Relaxed surfaces of Sc2ZrN2 (P-3m1)

Miller indices refer to the conventional cell with roughly a = 3.2 Å, c = 7.7 Å. A slab's termination, or an adsorbate's site, needn't be the most stable one. Unless it was free, the lattice is the bulk crystal's, which may come from another functional.

A (0001) slab (4 N, 4 Sc and 2 Zr atoms), relaxed in r2SCAN+rVV10:
10
Lattice="3.232 0 0 -1.616 2.799 0 0 0 27.8954" pbc="T T F"
Sc 1.616 0.933 7.496
N 0 1.866 8.63
Zr 0 0 9.988
N 1.616 0.933 11.36
Sc 0 1.866 12.492
Sc 1.616 0.933 15.403
N 0 1.866 16.536
Zr 0 0 17.908
N 1.616 0.933 19.265
Sc 0 1.866 20.399

A (10-12) slab (12 N, 12 Sc and 6 Zr atoms), relaxed in r2SCAN+rVV10:
30
Lattice="3.232 0 0 0 9.6837 0 0 0 26.578" pbc="T T F"
Sc 1.616 1.396 7.531
N 0 9.676 7.537
Sc 1.616 5.007 7.648
N 0 6.423 7.567
Zr 1.616 8.057 7.727
N 1.616 4.803 9.827
Sc 0 9.6 9.83
Sc 0 3.331 9.911
Zr 0 6.459 9.895
N 1.616 8.089 9.891
N 0 3.184 12.114
Zr 1.616 4.829 12.143
Sc 1.616 7.955 12.068
Sc 1.616 1.719 12.223
N 0 6.472 12.195
N 1.616 1.569 14.383
Zr 0 3.212 14.435
Sc 0 6.322 14.355
Sc 0 0.085 14.51
N 1.616 4.857 14.464
Zr 1.616 1.581 16.683
Sc 1.616 4.71 16.667
Sc 1.616 8.124 16.748
N 0 9.635 16.687
N 0 3.238 16.751
Sc 0 3.034 18.93
Zr 0 9.667 18.851
N 1.616 1.617 19.011
Sc 0 6.645 19.047
N 1.616 8.048 19.041

A (10-13) slab (12 N, 12 Sc and 6 Zr atoms), relaxed in r2SCAN+rVV10:
30
Lattice="3.232 0 0 1.616 11.5302 0 0 0 25.67" pbc="T T F"
Sc 3.232 2.459 7.52
N 1.616 3.847 7.717
Zr 3.232 5.418 8.194
N 1.616 7.035 8.333
Sc 3.232 8.421 8.587
Sc 1.616 0.288 9.388
N 3.232 1.763 9.582
Zr 1.616 3.381 9.995
N 3.232 4.997 10.308
Sc 1.616 6.492 10.561
Sc 1.616 9.798 11.309
N 3.232 11.265 11.521
Zr 3.232 1.341 11.874
N 1.616 2.938 12.254
Sc 3.232 4.417 12.406
Sc 3.232 7.751 13.264
N 1.616 9.23 13.416
Zr 3.232 10.827 13.796
N 3.232 0.903 14.149
Sc 1.616 2.37 14.361
Sc 1.616 5.676 15.109
N 3.232 7.17 15.362
Zr 1.616 8.787 15.675
N 3.232 10.404 16.088
Sc 3.232 0.35 16.282
Sc 3.232 3.747 17.083
N 1.616 5.133 17.337
Zr 3.232 6.75 17.476
N 1.616 8.321 17.953
Sc 3.232 9.709 18.15

A (10-11) slab (12 N, 12 Sc and 6 Zr atoms), relaxed in r2SCAN+rVV10:
30
Lattice="3.232 0 0 1.616 8.3827 0 0 0 30.0423" pbc="T T F"
Sc 1.616 1.844 7.535
N 3.232 0.514 7.917
Zr 3.232 7.424 8.559
N 1.616 5.851 8.873
Sc 3.232 4.478 9.243
Sc 3.232 1.147 10.131
N 3.232 8.067 10.62
Zr 1.616 6.499 11.088
N 3.232 4.897 11.471
Sc 1.616 3.526 11.984
Sc 1.616 0.182 12.753
N 1.616 7.169 13.286
Zr 3.232 5.577 13.699
N 1.616 3.982 14.133
Sc 3.232 2.595 14.629
Sc 1.616 7.628 15.413
N 3.232 6.241 15.909
Zr 1.616 4.646 16.344
N 3.232 3.054 16.756
Sc 1.616 1.658 17.289
Sc 3.232 6.697 18.058
N 1.616 5.326 18.572
Zr 3.232 3.724 18.954
N 1.616 2.156 19.422
Sc 3.232 0.694 19.912
Sc 1.616 5.746 20.8
N 3.232 4.372 21.169
Zr 1.616 2.799 21.483
N 3.232 1.327 22.126
Sc 3.232 8.379 22.508
